Relaxed structures: Im-3m Ta(111) on R3m Sb2TeSe2(0001)

3 cells of Ta(111) on 4 of Sb2TeSe2(0001), with [11-2] along [1-210]; the film is strained by +2.0% and +2.0% in the plane and −1.8% along its normal. The learned potential PET-MAD placed the film on the substrate, for up to three pairs of terminations. DFT then relaxed up to 6 Å on each side of the interface, with the rest of the substrate held and the rest of the film rigid, and the same atoms of each slab alone.

The interface (Sb24Se24Ta39Te12), relaxed in r2SCAN+rVV10:
99
Lattice="8.227 0 0 -4.1135 7.1247 0 0 0 53.76" pbc="T T F"
Se 0.005 2.375 6.734
Se 4.119 2.375 6.734
Se -2.052 5.937 6.734
Se 2.062 5.937 6.734
Sb 0.002 -0.001 8.229
Sb 4.116 -0.001 8.229
Sb -2.054 3.562 8.229
Sb 2.059 3.562 8.229
Se 2.062 1.19 10.06
Se 6.176 1.19 10.06
Se 0.006 4.752 10.06
Se 4.119 4.752 10.06
Sb 0 2.375 11.909
Sb 4.113 2.375 11.909
Sb -2.057 5.937 11.909
Sb 2.057 5.937 11.909
Te 0 0 13.678
Te 4.114 0 13.678
Te -2.057 3.562 13.678
Te 2.057 3.562 13.678
Se 2.057 1.188 16.667
Se 6.17 1.188 16.667
Se 0 4.75 16.667
Se 4.114 4.75 16.667
Sb 0 2.375 18.174
Sb 4.113 2.375 18.174
Sb -2.057 5.937 18.174
Sb 2.057 5.937 18.174
Se 0 0 19.98
Se 4.114 0 19.98
Se -2.057 3.562 19.98
Se 2.057 3.562 19.98
Sb 2.057 1.188 21.828
Sb 6.17 1.188 21.828
Sb 0 4.75 21.828
Sb 4.114 4.75 21.828
Te 0 2.375 23.597
Te 4.113 2.375 23.597
Te -2.057 5.937 23.597
Te 2.057 5.937 23.597
Se 0 0 26.586
Se 4.114 0 26.586
Se -2.057 3.562 26.586
Se 2.057 3.562 26.586
Sb 2.057 1.188 28.092
Sb 6.17 1.188 28.092
Sb 0 4.75 28.092
Sb 4.114 4.75 28.092
Se 0.034 2.341 29.798
Se -2.089 5.956 29.776
Se 2.056 5.965 29.779
Se 4.144 2.297 30.033
Sb 7.715 0.583 31.658
Sb 3.698 0.303 31.781
Sb 5.61 2.499 32.285
Sb 1.721 2.118 32.907
Te 0.058 4.32 34.59
Te 6.739 1.382 35.204
Te 3.383 4.267 35.166
Te -1.539 6.993 35.234
Ta 1.365 2.129 36.008
Ta -2.353 4.275 36.215
Ta 1.339 6.356 36.209
Ta 4.207 1.871 36.951
Ta 4.225 6.643 36.96
Ta 0.101 4.232 37.391
Ta 6.934 1.876 38.011
Ta 2.885 4.26 37.993
Ta -1.282 6.681 38.046
Ta 1.455 1.916 38.852
Ta 5.595 4.275 38.916
Ta 1.463 6.642 38.913
Ta 4.195 1.911 39.816
Ta 4.214 6.653 39.821
Ta 0.087 4.265 40.023
Ta 6.931 1.855 40.831
Ta 2.848 4.274 40.839
Ta -1.283 6.677 40.844
Ta 1.463 1.886 41.712
Ta 5.576 4.261 41.712
Ta 1.463 6.636 41.712
Ta 4.205 1.887 42.663
Ta 0.091 4.262 42.663
Ta 4.205 6.637 42.663
Ta 6.947 1.887 43.596
Ta 2.834 4.262 43.596
Ta -1.28 6.637 43.596
Ta 1.464 1.889 44.482
Ta 5.577 4.264 44.482
Ta 1.464 6.639 44.482
Ta 4.207 1.889 45.589
Ta 0.094 4.264 45.589
Ta 4.207 6.639 45.589
Ta 6.947 1.889 46.299
Ta 2.834 4.264 46.299
Ta -1.28 6.639 46.299
Ta 1.46 1.893 47.03
Ta 5.574 4.268 47.03
Ta 1.46 6.643 47.03

The strained slab of Im-3m Ta(111) alone (Ta39), relaxed in r2SCAN+rVV10:
39
Lattice="8.227 0 0 -4.1135 7.1247 0 0 0 24" pbc="T T F"
Ta 1.459 1.866 6.767
Ta 5.573 4.241 6.767
Ta 1.459 6.616 6.767
Ta 4.195 1.855 7.484
Ta 0.081 4.23 7.484
Ta 4.195 6.605 7.484
Ta 6.932 1.847 8.208
Ta 2.819 4.222 8.208
Ta -1.295 6.596 8.208
Ta 1.451 1.853 9.287
Ta 5.565 4.228 9.287
Ta 1.451 6.603 9.287
Ta 4.197 1.86 10.207
Ta 0.083 4.235 10.207
Ta 4.197 6.61 10.207
Ta 6.943 1.868 11.091
Ta 2.83 4.243 11.091
Ta -1.284 6.617 11.091
Ta 1.464 1.877 11.992
Ta 5.577 4.252 11.992
Ta 1.464 6.627 11.992
Ta 4.206 1.878 12.944
Ta 0.092 4.253 12.944
Ta 4.206 6.628 12.944
Ta 6.948 1.878 13.877
Ta 2.835 4.253 13.877
Ta -1.278 6.628 13.877
Ta 1.465 1.879 14.763
Ta 5.579 4.254 14.763
Ta 1.465 6.629 14.763
Ta 4.209 1.879 15.87
Ta 0.095 4.254 15.87
Ta 4.209 6.629 15.87
Ta 6.948 1.879 16.58
Ta 2.835 4.254 16.58
Ta -1.279 6.629 16.58
Ta 1.462 1.883 17.311
Ta 5.575 4.258 17.311
Ta 1.461 6.633 17.311
